Relaxed structures from a DFT study of Zr(NEtMe)4 adsorbed on bare AlN(10-10)

They can include metastable forms and reference structures, such as a clean host or a free molecule. Learned potentials proposed many of the starting structures, and made any amorphous part.

A slab (Al88C12H32N92Zr), relaxed in r2SCAN+rVV10 with the first 88 atoms held:
225
Lattice="13.624 0 0 -4.8548 12.4616 0 0 0 33" pbc="T T F"
N 3.315 0.979 5
N 9.066 2.111 5
N 1.194 3.244 5
N 6.945 4.377 5
N -0.928 5.51 5
N 4.824 6.643 5
N 10.575 7.776 5
N 2.703 8.909 5
N 8.454 10.042 5
N 0.581 11.175 5
N 6.333 12.307 5
Al 12.464 1.041 5.201
Al 4.592 2.174 5.201
Al 10.343 3.307 5.201
Al 2.47 4.44 5.201
Al 8.222 5.573 5.201
Al 0.349 6.705 5.201
Al 6.101 7.838 5.201
Al -1.772 8.971 5.201
Al 3.979 10.104 5.201
Al -3.893 11.237 5.201
Al 1.858 12.37 5.201
N 0.442 0.414 5.84
Al 9.7 0.579 5.763
N 6.193 1.547 5.84
Al 1.828 1.712 5.763
N 11.944 2.68 5.84
Al 7.579 2.845 5.763
N 4.072 3.813 5.84
Al -0.294 3.978 5.763
N 9.823 4.946 5.84
Al 5.458 5.111 5.763
N 1.95 6.079 5.84
Al -2.415 6.244 5.763
N 7.702 7.212 5.84
Al 3.337 7.377 5.763
N -0.171 8.345 5.84
Al 9.088 8.509 5.763
N 5.581 9.477 5.84
Al 1.215 9.642 5.763
N -2.292 10.61 5.84
Al 6.967 10.775 5.763
N 3.459 11.743 5.84
Al -0.906 11.908 5.763
N 10.11 0.962 7.64
N 2.237 2.095 7.64
N 7.988 3.228 7.64
N 0.116 4.361 7.64
N 5.867 5.494 7.64
N -2.006 6.627 7.64
N 3.746 7.759 7.64
N 9.497 8.892 7.64
N 1.625 10.025 7.64
N 7.376 11.158 7.64
N -0.497 12.291 7.64
Al 5.735 1.119 7.68
Al 11.487 2.252 7.68
Al 3.614 3.384 7.68
Al 9.365 4.517 7.68
Al 1.493 5.65 7.68
Al 7.244 6.783 7.68
Al -0.628 7.916 7.68
Al 5.123 9.049 7.68
Al -2.75 10.182 7.68
Al 3.002 11.315 7.68
Al 8.753 12.447 7.68
N 7.236 0.398 8.535
Al 2.873 0.565 8.512
N 12.988 1.531 8.535
Al 8.625 1.698 8.512
N 5.115 2.664 8.535
Al 0.752 2.831 8.512
N 10.866 3.797 8.535
Al 6.503 3.964 8.512
N 2.994 4.929 8.535
Al -1.369 5.096 8.512
N 8.745 6.062 8.535
Al 4.382 6.229 8.512
N 0.872 7.195 8.535
Al 10.133 7.362 8.512
N 6.624 8.328 8.535
Al 2.261 8.495 8.512
N -1.249 9.461 8.535
Al 8.012 9.628 8.512
N 4.503 10.594 8.535
Al 0.14 10.761 8.512
N -3.37 11.727 8.535
Al 5.891 11.894 8.512
Al 6.813 0.005 10.339
N 3.302 0.958 10.33
Al 12.568 1.121 10.346
N 9.05 2.093 10.32
Al 4.684 2.271 10.344
N 1.172 3.237 10.322
Al 10.44 3.396 10.347
N 6.919 4.367 10.32
Al 2.558 4.538 10.347
N -0.96 5.504 10.328
Al 8.316 5.665 10.347
N 4.785 6.641 10.338
Al 0.434 6.778 10.313
N 10.565 7.749 10.332
N 2.691 8.904 10.312
Al -1.696 9.053 10.316
N 8.453 10.011 10.332
Al 4.082 10.193 10.339
N 0.572 11.168 10.314
N 6.329 12.277 10.325
Al 6.194 7.928 10.353
Al -3.788 11.31 10.359
N 0.438 0.386 11.226
Al 9.684 0.551 11.167
N 6.169 1.534 11.212
Al 1.799 1.694 11.172
N 11.925 2.647 11.204
Al 7.554 2.829 11.173
N 4.042 3.8 11.22
Al -0.344 3.958 11.191
N 9.791 4.917 11.21
Al 5.421 5.094 11.176
N 1.912 6.084 11.222
Al 11.155 6.199 11.242
N 7.677 7.19 11.216
Al 3.288 7.384 11.214
N -0.176 8.344 11.151
Al 9.073 8.46 11.223
N 5.55 9.455 11.23
Al 1.215 9.637 11.174
Al 6.95 10.729 11.19
N 3.444 11.726 11.204
Al -0.915 11.878 11.182
N -2.281 10.568 11.258
Al -0.642 7.902 12.868
N 10.143 0.971 13.001
N 2.263 2.12 13.017
N 8.004 3.253 13.003
N 0.124 4.369 12.988
N 5.866 5.519 13.01
Al 1.489 5.664 13.045
N 9.524 8.897 13.037
N 1.626 10.039 12.983
N 7.409 11.157 13.032
N -0.466 12.286 13.03
Al 5.772 1.163 13.073
Al 11.52 2.291 13.079
Al 3.64 3.431 13.097
Al 9.41 4.566 13.092
N -2.004 6.639 13.069
Al 7.285 6.801 13.091
N 3.668 7.807 13.077
Al 5.118 9.063 13.109
Al -2.715 10.162 13.112
Al 3.035 11.335 13.055
Al -4.83 12.459 13.096
Al 2.792 0.485 13.636
Al 8.554 1.627 13.63
Al 0.651 2.749 13.64
Al 6.415 3.891 13.649
Al 4.276 6.175 13.643
Al 5.801 11.795 13.638
Al 7.92 9.512 13.711
Al 0.097 10.683 13.725
N 7.272 0.425 13.826
N 10.878 3.801 13.839
N 2.992 4.978 13.849
N 6.608 8.323 13.849
N 13.011 1.533 13.858
N 5.131 2.687 13.863
Al -1.41 5.013 13.888
N 8.752 6.072 13.865
N 0.748 7.183 13.895
Al 10.06 7.319 13.946
Al 2.109 8.492 13.909
N 4.508 10.616 13.872
N -3.312 11.725 13.873
N -1.147 9.361 13.987
H 1.318 11.775 15.095
H 8.859 10.576 15.273
H 1.372 5.302 15.434
Zr -0.533 7.734 15.626
N -0.752 5.389 15.72
H -2.682 9.975 15.716
H 0.627 3.749 15.783
N -3.055 7.881 15.767
N 1.737 8.842 15.772
H 8.133 8.942 15.798
H -0.094 10.844 15.919
C 0.576 4.835 16.005
C 8.833 9.761 16.021
C 0.938 11.222 15.985
H 12.168 2.694 16.105
H 2.516 6.883 16.06
H 10.919 4.847 16.232
C -3.344 9.266 16.216
H 2.941 10.52 16.234
H 9.621 6.056 16.339
C 1.924 10.15 16.427
C 2.573 7.877 16.513
H 3.627 8.19 16.508
C -1.724 4.777 16.685
C 9.84 7.036 16.746
H 0.88 12.036 16.712
H 8.425 10.239 16.913
C 12.111 3.303 17.01
H 8.863 7.474 16.976
H 0.831 4.901 17.067
H -3.133 9.318 17.287
H -0.979 9.759 17.27
H 1.834 10.007 17.51
H 11.245 2.965 17.584
H -0.628 3.116 17.621
H -1.727 5.359 17.61
H 2.254 7.791 17.557
H 10.4 6.952 17.683
N -0.442 7.764 17.705
C -0.743 9.116 18.128
H 0.352 5.995 18.452
H 0.104 9.585 18.652
C 0.038 6.97 18.821
H -1.618 9.176 18.787
H 0.935 7.442 19.259
H -1.897 6.312 19.563
C -0.979 6.765 19.942
H -1.242 7.703 20.432
H -0.561 6.104 20.704

A slab (Al88C12H32N92Zr), relaxed in r2SCAN+rVV10 with the first 88 atoms held:
225
Lattice="13.624 0 0 -4.8548 12.4616 0 0 0 33" pbc="T T F"
N 3.315 0.979 5
N 9.066 2.111 5
N 1.194 3.244 5
N 6.945 4.377 5
N -0.928 5.51 5
N 4.824 6.643 5
N 10.575 7.776 5
N 2.703 8.909 5
N 8.454 10.042 5
N 0.581 11.175 5
N 6.333 12.307 5
Al 12.464 1.041 5.201
Al 4.592 2.174 5.201
Al 10.343 3.307 5.201
Al 2.47 4.44 5.201
Al 8.222 5.573 5.201
Al 0.349 6.705 5.201
Al 6.101 7.838 5.201
Al -1.772 8.971 5.201
Al 3.979 10.104 5.201
Al -3.893 11.237 5.201
Al 1.858 12.37 5.201
N 0.442 0.414 5.84
Al 9.7 0.579 5.763
N 6.193 1.547 5.84
Al 1.828 1.712 5.763
N 11.944 2.68 5.84
Al 7.579 2.845 5.763
N 4.072 3.813 5.84
Al -0.294 3.978 5.763
N 9.823 4.946 5.84
Al 5.458 5.111 5.763
N 1.95 6.079 5.84
Al -2.415 6.244 5.763
N 7.702 7.212 5.84
Al 3.337 7.377 5.763
N -0.171 8.345 5.84
Al 9.088 8.509 5.763
N 5.581 9.477 5.84
Al 1.215 9.642 5.763
N -2.292 10.61 5.84
Al 6.967 10.775 5.763
N 3.459 11.743 5.84
Al -0.906 11.908 5.763
N 10.11 0.962 7.64
N 2.237 2.095 7.64
N 7.988 3.228 7.64
N 0.116 4.361 7.64
N 5.867 5.494 7.64
N -2.006 6.627 7.64
N 3.746 7.759 7.64
N 9.497 8.892 7.64
N 1.625 10.025 7.64
N 7.376 11.158 7.64
N -0.497 12.291 7.64
Al 5.735 1.119 7.68
Al 11.487 2.252 7.68
Al 3.614 3.384 7.68
Al 9.365 4.517 7.68
Al 1.493 5.65 7.68
Al 7.244 6.783 7.68
Al -0.628 7.916 7.68
Al 5.123 9.049 7.68
Al -2.75 10.182 7.68
Al 3.002 11.315 7.68
Al 8.753 12.447 7.68
N 7.236 0.398 8.535
Al 2.873 0.565 8.512
N 12.988 1.531 8.535
Al 8.625 1.698 8.512
N 5.115 2.664 8.535
Al 0.752 2.831 8.512
N 10.866 3.797 8.535
Al 6.503 3.964 8.512
N 2.994 4.929 8.535
Al -1.369 5.096 8.512
N 8.745 6.062 8.535
Al 4.382 6.229 8.512
N 0.872 7.195 8.535
Al 10.133 7.362 8.512
N 6.624 8.328 8.535
Al 2.261 8.495 8.512
N -1.249 9.461 8.535
Al 8.012 9.628 8.512
N 4.503 10.594 8.535
Al 0.14 10.761 8.512
N -3.37 11.727 8.535
Al 5.891 11.894 8.512
N 3.301 0.96 10.323
Al 12.568 1.125 10.343
N 9.05 2.091 10.322
Al 4.68 2.273 10.345
N 1.18 3.241 10.327
Al 10.438 3.392 10.343
N 6.916 4.367 10.321
N -0.95 5.5 10.316
Al 8.307 5.662 10.341
N 4.788 6.632 10.327
Al 0.441 6.791 10.324
N 10.568 7.762 10.315
Al 6.194 7.919 10.348
N 2.684 8.897 10.323
Al -1.678 9.062 10.324
N 8.455 10.01 10.333
Al 4.074 10.183 10.34
N 0.575 11.151 10.33
Al -3.79 11.317 10.349
N 6.325 12.285 10.323
Al 1.949 12.459 10.341
Al 2.559 4.554 10.366
N 0.432 0.391 11.219
Al 9.669 0.538 11.164
N 6.167 1.535 11.208
Al 1.802 1.689 11.171
N 11.936 2.66 11.207
Al 7.545 2.823 11.166
N 4.042 3.804 11.226
Al -0.322 3.963 11.174
N 9.787 4.918 11.199
Al 5.421 5.099 11.19
Al 11.152 6.209 11.173
N 7.68 7.186 11.224
Al 3.293 7.37 11.216
N -0.169 8.342 11.18
Al 9.08 8.455 11.215
N 5.563 9.453 11.214
Al 1.225 9.632 11.242
N -2.293 10.579 11.229
Al 6.949 10.733 11.172
N 3.434 11.717 11.205
Al -0.914 11.877 11.186
N 1.891 6.089 11.266
Al -0.618 7.912 12.915
N 10.132 0.961 12.998
N 2.248 2.119 13.015
N 7.992 3.246 13.001
N 0.124 4.406 13.037
N 5.877 5.516 13.028
N -1.978 6.622 12.962
N 3.73 7.759 13.017
N 9.551 8.876 13.046
N 7.414 11.163 13.015
N -0.484 12.313 13.001
Al 0.023 0.001 13.094
Al 5.753 1.159 13.074
Al 11.51 2.256 13.065
Al 3.62 3.435 13.097
Al 9.37 4.559 13.074
Al 1.484 5.736 13.146
Al 7.306 6.796 13.109
Al 5.14 9.049 13.077
N 1.648 10.017 13.082
Al -2.721 10.191 13.066
Al 3.023 11.328 13.072
Al 2.781 0.48 13.636
Al 8.532 1.609 13.621
Al 0.65 2.754 13.645
Al 6.399 3.877 13.647
Al -1.51 4.985 13.62
Al 7.936 9.512 13.64
Al 5.801 11.784 13.626
Al 4.286 6.152 13.717
N 7.25 0.416 13.827
N 10.845 3.773 13.804
N 4.52 10.601 13.83
N 13.007 1.544 13.851
N 5.112 2.686 13.869
N 2.965 4.963 13.864
N 8.792 6.082 13.879
Al 10.147 7.282 13.914
N 6.639 8.336 13.861
N -1.19 9.43 13.874
Al 0.137 10.791 13.851
N -3.336 11.722 13.863
Al 2.308 8.49 14.008
N 0.756 7.315 14.069
H 5.034 7.151 15.343
Zr -0.382 8.533 15.643
H 11.499 4.677 15.686
N -2.648 7.692 15.684
H -3.531 9.635 15.66
N 0.119 10.822 15.762
H 2.148 11.217 15.848
H -0.755 5.843 15.884
H 2.361 6.372 15.862
N 2.733 8.445 15.854
H -2 10.935 15.89
H 4.5 5.516 16.002
H 3.666 0.011 16.12
H 5.873 0.973 16.107
C 4.481 6.604 16.14
H 3.661 10.334 16.148
C -1.685 5.454 16.331
C 3.025 7.092 16.344
H 9.036 8.347 16.288
C 10.073 8.718 16.253
C -1.111 11.391 16.323
H 4.686 8.995 16.497
C 1.295 11.316 16.511
H 9.912 6.109 16.611
C 10.918 6.549 16.628
C 3.647 9.339 16.569
C 6.09 0.311 16.947
H 5.128 6.819 16.993
H -1.374 4.934 17.238
H 0.73 6.829 17.237
H 7.073 0.588 17.334
H -3.271 8.969 17.281
H 2.845 7.04 17.425
H 1.464 10.671 17.38
H -1.135 11.289 17.41
H -2.534 6.937 17.638
H 3.386 9.386 17.637
H 5.363 0.488 17.742
N -0.48 8.486 17.718
C 0.323 7.351 18.115
H -1.884 9.805 18.508
H -0.267 6.608 18.676
H 1.193 7.626 18.724
C -1.138 9.091 18.86
H 0.333 10.615 19.33
H -1.695 8.316 19.415
C -0.199 9.804 19.831
H 0.542 9.124 20.253
H -0.769 10.228 20.661

The free adsorbate (C12H32N4Zr), relaxed in r2SCAN+rVV10:
49
C12H32N4Zr
Zr 0.274 0.01 -0.179
C -0.558 -3.967 0.266
C -0.7 -2.789 -0.695
N 0.481 -1.944 -0.792
C 1.601 -2.587 -1.442
H 0.235 -4.646 -0.048
H -0.324 -3.612 1.272
H -1.486 -4.539 0.311
H -1.544 -2.167 -0.364
H -0.973 -3.169 -1.694
H 2.41 -1.869 -1.595
H 2.01 -3.423 -0.86
H 1.32 -2.985 -2.429
C -2.895 2.808 -0.157
C -2.592 1.363 0.234
N -1.613 0.712 -0.615
C -2.109 0.396 -1.94
H -3.634 3.244 0.518
H -3.293 2.874 -1.171
H -1.988 3.414 -0.111
H -2.223 1.342 1.264
H -3.531 0.785 0.23
H -3.038 -0.194 -1.894
H -1.373 -0.204 -2.489
H -2.308 1.285 -2.553
C -0.265 -1.226 3.858
C 0.853 -0.946 2.855
N 0.514 0.051 1.862
C 0.475 1.407 2.374
H -1.163 -1.564 3.337
H -0.521 -0.335 4.432
H 0.037 -2.001 4.566
H 1.759 -0.638 3.403
H 1.104 -1.873 2.332
H 0.322 2.122 1.553
H 1.417 1.687 2.869
H -0.342 1.579 3.088
C 0.637 2.518 -2.689
C 1.933 2.216 -1.962
N 1.801 1.124 -1.024
C 3.077 0.79 -0.417
H 0.311 1.654 -3.273
H 0.764 3.359 -3.372
H -0.16 2.764 -1.983
H 2.287 3.124 -1.443
H 2.715 1.974 -2.701
H 2.965 -0.024 0.312
H 3.519 1.643 0.121
H 3.811 0.455 -1.165
